Relaxed structures: I4/mmm WSi2(001) on Pm-3m RuAl(100)

8 cells of WSi2(001) on 9 of RuAl(100), with [1-10] along [010]; the film is strained by −1.4% and −1.4% in the plane and +0.7% along its normal. The learned potential PET-MAD placed the film on the substrate, for up to three pairs of terminations. DFT then relaxed up to 6 Å on each side of the interface, with the rest of the substrate held and the rest of the film rigid, and the same atoms of each slab alone.

The interface (36 Al, 36 Ru, 48 Si and 24 W atoms), relaxed in r2SCAN+rVV10:
144
Lattice="8.9359 0 0 0 8.9359 0 0 0 35.84" pbc="T T F"
Al 1.49 1.49 6.8
Al 4.469 1.49 6.8
Al 7.448 1.49 6.8
Al 1.49 4.469 6.8
Al 4.469 4.469 6.8
Al 7.448 4.469 6.8
Al 1.49 7.448 6.8
Al 4.469 7.448 6.8
Al 7.448 7.448 6.8
Ru 0.001 2.977 8.066
Ru 2.979 2.977 8.066
Ru 5.958 2.977 8.066
Ru 0.001 5.956 8.066
Ru 2.979 5.956 8.066
Ru 5.958 5.956 8.066
Ru 0.001 8.934 8.066
Ru 2.979 8.934 8.066
Ru 5.958 8.934 8.066
Al 1.49 1.489 9.624
Al 4.469 1.489 9.624
Al 7.448 1.489 9.624
Al 1.49 4.468 9.624
Al 4.469 4.468 9.624
Al 7.448 4.468 9.624
Al 1.49 7.446 9.624
Al 4.469 7.446 9.624
Al 7.448 7.446 9.624
Ru 0 0 11.073
Ru 2.979 0 11.073
Ru 5.958 0 11.073
Ru 0 2.978 11.073
Ru 2.979 2.978 11.073
Ru 5.958 2.978 11.073
Ru 0 5.957 11.073
Ru 2.979 5.957 11.073
Ru 5.958 5.957 11.073
Al 1.482 1.496 12.57
Al 4.476 1.496 12.57
Al 7.447 1.492 12.571
Al 1.486 4.467 12.571
Al 4.471 4.468 12.571
Al 7.447 4.468 12.568
Al 1.482 7.439 12.57
Al 4.476 7.439 12.57
Al 7.447 7.443 12.571
Ru 2.979 0 14.01
Ru 5.975 -0.001 14.076
Ru 8.917 -0.001 14.075
Ru 2.979 2.996 14.076
Ru 5.962 2.983 14.076
Ru 8.931 2.983 14.076
Ru 2.979 5.938 14.076
Ru 5.962 5.952 14.076
Ru 8.931 5.952 14.076
Al 1.435 1.542 15.494
Al 4.522 1.543 15.494
Al 7.446 4.467 15.473
Al 1.435 7.392 15.494
Al 4.522 7.391 15.494
Al 7.447 1.536 15.586
Al 1.442 4.467 15.586
Al 4.515 4.467 15.587
Al 7.447 7.398 15.586
Ru 2.98 -0.001 16.839
Ru 0.048 -0.001 17.045
Ru 2.977 2.931 17.044
Ru 2.977 6.004 17.045
Ru 5.912 8.935 17.044
Ru 6.05 3.071 17.221
Ru 8.842 3.07 17.218
Ru 6.05 5.863 17.22
Ru 8.843 5.864 17.217
Si 1.355 1.623 18.176
Si 4.599 1.619 18.17
Si 1.356 7.312 18.176
Si 4.6 7.315 18.171
Si 7.449 4.468 18.586
Si 7.448 0.001 18.789
Si 2.992 4.467 18.789
Si 2.98 -0.001 19.055
W 7.451 2.257 19.97
W 0.729 4.468 19.967
W 5.241 4.468 19.971
W 7.451 6.68 19.969
W 0.708 0 20.093
W 5.256 0 20.092
W 2.982 2.274 20.092
W 2.982 6.661 20.093
Si 0.728 2.255 21.232
Si 5.238 2.254 21.232
Si 7.454 4.468 21.249
Si 0.728 6.68 21.232
Si 5.238 6.681 21.232
Si 7.45 0 21.32
Si 2.984 4.468 21.32
Si 2.982 0 21.421
Si 0.737 0 22.632
Si 5.227 0 22.632
Si 2.982 2.245 22.632
Si 7.45 2.235 22.59
Si 0.747 4.468 22.589
Si 5.218 4.468 22.59
Si 2.982 6.69 22.632
Si 7.45 6.7 22.59
W 2.982 -0.001 23.946
W 7.45 -0.001 23.946
W 0.748 2.234 23.946
W 5.216 2.234 23.946
W 2.982 4.468 23.946
W 7.45 4.468 23.946
W 0.748 6.702 23.946
W 5.216 6.702 23.946
Si 2.983 2.232 25.248
Si 7.451 2.232 25.248
Si 0.749 4.466 25.248
Si 5.217 4.466 25.248
Si 2.983 6.7 25.248
Si 7.451 6.7 25.248
Si 0.749 8.934 25.248
Si 5.217 8.934 25.248
Si 0.751 2.231 26.562
Si 5.219 2.231 26.562
Si 2.985 4.465 26.562
Si 7.453 4.465 26.562
Si 0.751 6.699 26.562
Si 5.219 6.699 26.562
Si 2.985 8.933 26.562
Si 7.453 8.933 26.562
W 0.75 -0.001 27.811
W 5.218 -0.001 27.811
W 2.984 2.233 27.811
W 7.452 2.233 27.811
W 0.75 4.467 27.811
W 5.218 4.467 27.811
W 2.984 6.701 27.811
W 7.452 6.701 27.811
Si 0.753 2.233 29.125
Si 5.221 2.233 29.125
Si 2.987 4.467 29.125
Si 7.455 4.467 29.125
Si 0.753 6.701 29.125
Si 5.221 6.701 29.125
Si 2.987 8.935 29.125
Si 7.455 8.935 29.125

The strained slab of I4/mmm WSi2(001) alone (48 Si and 24 W atoms), relaxed in r2SCAN+rVV10:
72
Lattice="8.9359 0 0 0 8.9359 0 0 0 24" pbc="T T F"
Si 0.745 2.232 6.832
Si 5.213 2.232 6.832
Si 2.979 4.466 6.832
Si 7.447 4.467 6.832
Si 0.746 6.7 6.832
Si 5.213 6.7 6.832
Si 2.979 8.934 6.832
Si 7.447 8.934 6.832
W 2.979 2.233 8.112
W 7.447 2.233 8.112
W 0.745 4.467 8.112
W 5.213 4.467 8.112
W 2.979 6.701 8.112
W 7.447 6.701 8.112
W 0.745 8.934 8.112
W 5.213 8.934 8.112
Si 0.745 2.233 9.375
Si 5.213 2.233 9.375
Si 2.979 4.467 9.375
Si 7.447 4.467 9.375
Si 0.745 6.701 9.375
Si 5.213 6.701 9.375
Si 2.979 8.935 9.375
Si 7.447 8.935 9.375
Si 0.745 0 10.677
Si 5.213 0 10.677
Si 2.979 2.234 10.677
Si 7.447 2.234 10.677
Si 0.745 4.468 10.677
Si 5.213 4.468 10.677
Si 2.979 6.702 10.677
Si 7.447 6.702 10.677
W 2.979 0 12
W 7.447 0 12
W 0.745 2.234 12
W 5.213 2.234 12
W 2.979 4.468 12
W 7.447 4.468 12
W 0.745 6.702 12
W 5.213 6.702 12
Si 2.98 2.232 13.302
Si 7.448 2.232 13.302
Si 0.746 4.466 13.302
Si 5.213 4.466 13.302
Si 2.98 6.7 13.302
Si 7.448 6.7 13.302
Si 0.746 8.934 13.302
Si 5.213 8.934 13.302
Si 0.748 2.232 14.616
Si 5.216 2.232 14.616
Si 2.982 4.466 14.616
Si 7.45 4.466 14.616
Si 0.748 6.7 14.616
Si 5.216 6.7 14.616
Si 2.982 8.934 14.616
Si 7.45 8.934 14.616
W 0.747 0 15.865
W 5.215 0 15.865
W 2.981 2.234 15.865
W 7.449 2.234 15.865
W 0.747 4.468 15.865
W 5.215 4.468 15.865
W 2.981 6.702 15.865
W 7.449 6.702 15.865
Si 2.984 -0.001 17.179
Si 7.452 -0.001 17.179
Si 0.75 2.234 17.179
Si 5.218 2.234 17.179
Si 2.984 4.467 17.179
Si 7.452 4.467 17.179
Si 0.75 6.701 17.179
Si 5.218 6.701 17.179
